Relaxed point defects in W2SeS3 (Pbcm)

Each is one defect in a periodic cell, named by the atoms that it adds and removes. Nearby atoms may have rearranged, and its site needn't be the most stable one. Unless it was free, the lattice is the bulk crystal's, which may come from another functional.

One Se vacancy (S96Se31W64, charge -2), loosely relaxed in r2SCAN+rVV10:
191
Lattice="11.0844 -12.7175 0 11.0844 12.7175 0 11.0844 0 12.7967" pbc="T T T"
S 14.777 -7.962 0.006
S 9.202 -7.945 0.001
W 3.69 -3.185 0.003
W 9.233 -3.185 0.001
W 14.777 -3.184 0.002
S 1.856 -1.627 0.014
S 7.398 -1.63 0.008
S 12.942 -1.63 0.008
S 18.484 -1.626 0.009
W 7.399 3.165 0.006
W 18.489 3.177 0.006
S 9.238 4.715 0.005
S 14.773 4.708 0.002
W 9.236 9.538 0.002
S 3.648 1.608 0.069
S 20.389 1.658 0.073
W 12.979 -9.489 0.167
W 10.157 -9.41 1.616
S 11.974 -7.877 1.597
Se 10.17 -4.906 1.6
Se 15.715 -4.907 1.6
W 6.488 -3.192 1.599
W 12.033 -3.191 1.6
W 17.574 -3.188 1.6
S 4.629 -1.661 1.599
S 10.172 -1.661 1.6
S 15.713 -1.659 1.6
S 21.263 -1.655 1.6
Se 12.002 1.44 1.602
Se 6.453 1.451 1.601
Se 17.556 1.452 1.603
W 4.61 3.188 1.597
W 10.143 3.155 1.601
W 15.679 3.153 1.602
S 6.48 4.707 1.601
S 12.006 4.679 1.601
S 17.533 4.688 1.601
Se 10.17 7.811 1.6
Se 15.713 7.806 1.6
W 12.032 9.523 1.6
W 12.96 -9.499 3.023
S 14.727 -11.109 3.128
S 20.383 1.652 3.144
S 14.766 -7.969 3.192
S 7.398 -4.741 3.207
S 12.941 -4.74 3.208
S 18.486 -4.737 3.207
W 9.234 -3.185 3.2
W 14.776 -3.185 3.199
W 20.32 -3.18 3.199
S 7.399 -1.63 3.191
S 12.942 -1.629 3.192
S 18.484 -1.627 3.191
S 9.231 1.608 3.209
S 14.774 1.604 3.213
W 7.399 3.164 3.196
W 12.939 3.157 3.209
W 18.487 3.179 3.2
S 9.237 4.715 3.197
S 14.772 4.709 3.2
S 20.28 4.779 3.207
S 12.941 7.977 3.208
W 14.775 9.533 3.196
S 12.94 11.09 3.186
S 23.087 1.692 4.65
W 15.667 -9.553 4.773
Se 12.017 -7.828 4.752
Se 17.531 -7.842 4.796
S 10.173 -4.71 4.799
S 15.715 -4.709 4.798
S 21.257 -4.705 4.798
W 12.032 -3.178 4.799
W 17.575 -3.177 4.798
W 23.118 -3.176 4.797
Se 10.171 -1.462 4.799
Se 15.713 -1.462 4.799
Se 21.257 -1.458 4.798
S 6.447 1.635 4.783
S 11.999 1.634 4.813
S 17.555 1.638 4.797
W 10.139 3.163 4.807
W 15.68 3.16 4.81
W 21.204 3.202 4.763
Se 12.002 4.873 4.817
Se 17.532 4.88 4.807
S 15.713 8.009 4.797
W 17.574 9.539 4.798
Se 15.712 11.257 4.796
W 18.474 -9.565 6.394
S 14.759 -8.019 6.386
S 20.309 -8.01 6.414
S 12.939 -4.743 6.39
S 18.485 -4.74 6.389
W 9.234 -3.186 6.397
W 14.774 -3.186 6.397
W 20.319 -3.184 6.398
S 7.399 -1.631 6.406
S 12.941 -1.63 6.408
S 18.483 -1.631 6.407
S 24.027 -1.631 6.405
S 9.227 1.601 6.398
S 14.768 1.598 6.406
S 20.322 1.619 6.36
S 25.842 1.596 6.358
W 12.931 3.15 6.424
W 18.48 3.161 6.403
W 24.014 3.155 6.363
S 14.766 4.701 6.425
S 20.31 4.724 6.405
S 12.941 7.978 6.389
S 18.484 7.976 6.39
W 14.776 9.531 6.398
Se 17.542 -11.285 7.996
W 15.676 -9.577 7.981
S 17.533 -8.045 7.991
Se 15.712 -4.91 7.997
Se 21.256 -4.91 7.997
W 12.032 -3.193 7.999
W 17.574 -3.194 7.998
W 23.117 -3.193 7.997
S 10.172 -1.662 7.997
S 15.714 -1.665 7.998
S 21.257 -1.662 7.998
S 26.8 -1.664 7.997
Se 11.99 1.427 8.038
Se 17.542 1.435 8.003
Se 23.074 1.428 7.96
W 10.133 3.148 8.013
W 15.676 3.143 8.018
W 21.217 3.15 7.987
S 11.995 4.675 8.029
S 17.533 4.675 8.008
S 23.081 4.674 7.969
Se 15.714 7.808 7.999
Se 21.255 7.807 8
W 17.576 9.524 7.998
S 20.324 -11.101 9.643
W 18.481 -9.559 9.597
S 20.312 -7.998 9.597
S 12.94 -4.739 9.608
S 18.483 -4.741 9.607
S 24.026 -4.741 9.606
W 14.776 -3.186 9.599
W 20.318 -3.186 9.597
W 25.86 -3.186 9.597
S 12.942 -1.631 9.59
S 18.483 -1.632 9.589
S 24.026 -1.63 9.588
S 14.76 1.599 9.64
S 20.312 1.602 9.601
S 25.853 1.597 9.594
W 12.931 3.156 9.634
W 18.475 3.154 9.604
W 24.017 3.15 9.575
S 14.76 4.7 9.61
S 20.31 4.709 9.586
S 25.852 4.7 9.573
S 18.486 7.978 9.609
W 20.319 9.535 9.6
S 18.484 11.088 9.59
W 21.211 -9.52 11.238
Se 17.535 -7.839 11.194
Se 23.1 -7.829 11.242
S 15.713 -4.709 11.199
S 21.257 -4.708 11.198
S 26.8 -4.708 11.198
W 17.573 -3.178 11.198
W 23.118 -3.177 11.197
W 28.66 -3.176 11.198
Se 15.712 -1.461 11.199
Se 21.255 -1.463 11.197
Se 26.798 -1.462 11.197
S 17.533 1.635 11.215
S 23.083 1.634 11.186
S 28.641 1.636 11.205
W 15.67 3.166 11.224
W 21.224 3.164 11.192
W 26.767 3.159 11.19
Se 17.535 4.877 11.202
Se 23.088 4.873 11.182
S 21.256 8.012 11.2
W 23.116 9.542 11.2
Se 21.256 11.262 11.2
S 12.013 1.693 11.349
S 18.483 -4.74 12.789
S 24.027 -4.738 12.79
S 20.315 1.609 12.79
S 25.858 1.603 12.787
W 24.024 3.156 12.791
S 18.486 7.981 12.79
S 24.025 7.977 12.788

One W vacancy (S96Se32W63, charge -4), relaxed in r2SCAN+rVV10:
191
Lattice="11.0844 -12.7175 0 11.0844 12.7175 0 11.0844 0 12.7967" pbc="T T T"
S 9.259 -8.01 0.021
S 14.834 -8.012 0.005
W 3.691 -3.17 0
W 9.235 -3.184 0.001
W 14.775 -3.19 0
S 1.857 -1.612 0.011
S 7.401 -1.624 0.009
S 12.941 -1.634 0.007
S 18.483 -1.624 0.009
W 7.435 3.179 -0.001
W 12.95 3.179 -0.001
W 18.484 3.179 -0.001
S 9.256 4.74 0.007
S 14.783 4.732 0.008
W 9.235 9.541 -0.001
S 11.977 -8.178 1.567
Se 10.175 -4.922 1.599
Se 15.711 -4.923 1.594
W 6.488 -3.187 1.599
W 12.032 -3.197 1.598
W 17.57 -3.191 1.598
S 10.174 -1.662 1.599
S 15.711 -1.662 1.597
S 4.63 -1.648 1.6
S 21.256 -1.646 1.598
Se 6.489 1.455 1.592
Se 12.013 1.455 1.595
Se 17.546 1.46 1.603
W 4.648 3.175 1.56
W 10.159 3.172 1.592
W 15.683 3.171 1.605
S 6.495 4.709 1.593
S 12.013 4.706 1.594
S 17.546 4.695 1.607
Se 10.173 7.817 1.598
Se 15.712 7.816 1.597
W 12.031 9.54 1.601
Se 11.922 -11.327 1.697
W 10.11 -9.574 1.671
S 14.722 -8.015 3.137
S 14.743 -11.08 3.156
W 12.87 -9.571 3.222
S 7.399 -4.737 3.206
S 12.94 -4.746 3.206
S 18.484 -4.734 3.207
W 9.235 -3.185 3.197
W 14.775 -3.187 3.196
W 20.319 -3.176 3.196
S 7.401 -1.627 3.19
S 12.941 -1.632 3.187
S 18.481 -1.626 3.188
S 9.24 1.62 3.192
S 14.772 1.626 3.216
W 7.417 3.178 3.185
W 12.939 3.178 3.192
W 18.45 3.176 3.236
S 9.239 4.738 3.174
S 14.773 4.731 3.199
S 20.284 4.722 3.231
S 12.94 7.984 3.204
W 14.774 9.539 3.198
S 12.942 11.102 3.19
S 20.266 1.607 3.26
W 15.656 -9.535 4.765
Se 11.967 -7.831 4.814
Se 17.514 -7.818 4.764
S 10.171 -4.707 4.798
S 15.714 -4.706 4.798
S 21.257 -4.7 4.797
W 12.032 -3.177 4.797
W 17.573 -3.173 4.799
W 23.119 -3.17 4.796
Se 10.172 -1.458 4.796
Se 15.711 -1.458 4.796
Se 21.257 -1.45 4.796
S 23.049 1.642 4.838
S 6.437 1.658 4.767
S 11.991 1.654 4.786
S 17.516 1.654 4.832
W 10.135 3.188 4.777
W 15.662 3.186 4.821
W 21.186 3.172 4.843
Se 11.995 4.902 4.784
Se 17.522 4.897 4.829
S 15.713 8.015 4.797
W 17.574 9.544 4.798
Se 15.712 11.265 4.796
W 18.457 -9.534 6.362
S 14.751 -7.987 6.381
S 20.287 -7.974 6.365
S 12.941 -4.734 6.392
S 18.483 -4.735 6.391
W 9.234 -3.18 6.398
W 14.776 -3.18 6.398
W 20.318 -3.18 6.398
S 7.399 -1.625 6.405
S 12.941 -1.625 6.404
S 18.483 -1.625 6.406
S 24.025 -1.625 6.407
S 9.205 1.627 6.355
S 14.751 1.628 6.415
S 20.287 1.615 6.431
S 25.839 1.625 6.366
W 12.914 3.181 6.379
W 18.457 3.175 6.433
W 23.999 3.177 6.417
S 14.754 4.733 6.43
S 20.29 4.731 6.44
S 12.941 7.983 6.39
S 18.483 7.983 6.391
W 14.777 9.537 6.398
Se 17.522 -11.256 7.966
W 15.662 -9.546 7.975
S 17.516 -8.014 7.964
Se 15.711 -4.901 8
Se 21.257 -4.91 8
W 12.032 -3.183 8
W 17.573 -3.186 7.998
W 23.119 -3.19 8.001
S 10.171 -1.652 7.998
S 15.714 -1.653 7.998
S 21.257 -1.66 7.999
S 26.797 -1.658 7.999
Se 11.967 1.47 7.979
Se 17.515 1.458 8.031
Se 23.079 1.456 8.012
W 10.102 3.185 7.953
W 15.656 3.175 8.03
W 21.219 3.17 8.019
S 11.964 4.715 7.957
S 17.521 4.7 8.028
S 23.076 4.704 8.009
Se 15.712 7.81 8
Se 21.256 7.816 8
W 17.574 9.531 7.998
S 20.267 -7.968 9.536
S 20.283 -11.083 9.563
W 18.45 -9.536 9.559
S 12.941 -4.727 9.609
S 18.481 -4.733 9.608
S 24.026 -4.745 9.606
W 14.775 -3.172 9.601
W 20.319 -3.183 9.601
W 25.858 -3.182 9.599
S 12.94 -1.614 9.59
S 18.484 -1.625 9.59
S 24.025 -1.627 9.592
S 20.323 1.62 9.622
S 25.858 1.627 9.597
W 12.869 3.209 9.573
W 18.501 3.18 9.61
W 24.023 3.179 9.603
S 14.743 4.719 9.64
S 20.324 4.738 9.603
S 25.857 4.732 9.579
S 18.485 7.985 9.606
W 20.319 9.543 9.6
S 18.483 11.095 9.591
S 14.723 1.654 9.658
W 21.193 -9.505 11.125
Se 23.007 -7.753 11.1
Se 17.546 -7.819 11.193
S 15.711 -4.698 11.199
S 21.256 -4.713 11.198
S 26.799 -4.711 11.197
W 17.57 -3.169 11.198
W 23.115 -3.182 11.195
W 28.657 -3.173 11.198
Se 21.257 -1.459 11.198
Se 26.796 -1.459 11.2
Se 15.712 -1.437 11.202
S 17.581 1.648 11.203
S 23.097 1.653 11.201
S 28.63 1.662 11.188
S 11.976 1.815 11.227
W 15.733 3.181 11.236
W 21.244 3.187 11.203
W 26.767 3.187 11.191
Se 17.574 4.903 11.203
Se 23.097 4.903 11.2
S 21.259 8.02 11.198
W 23.116 9.555 11.199
Se 21.259 11.28 11.197
S 18.483 -4.736 12.788
S 24.025 -4.748 12.785
S 14.837 1.648 12.79
S 20.341 1.618 12.788
S 25.867 1.626 12.788
S 31.426 1.649 12.775
S 18.485 7.982 12.788
S 24.025 7.992 12.789
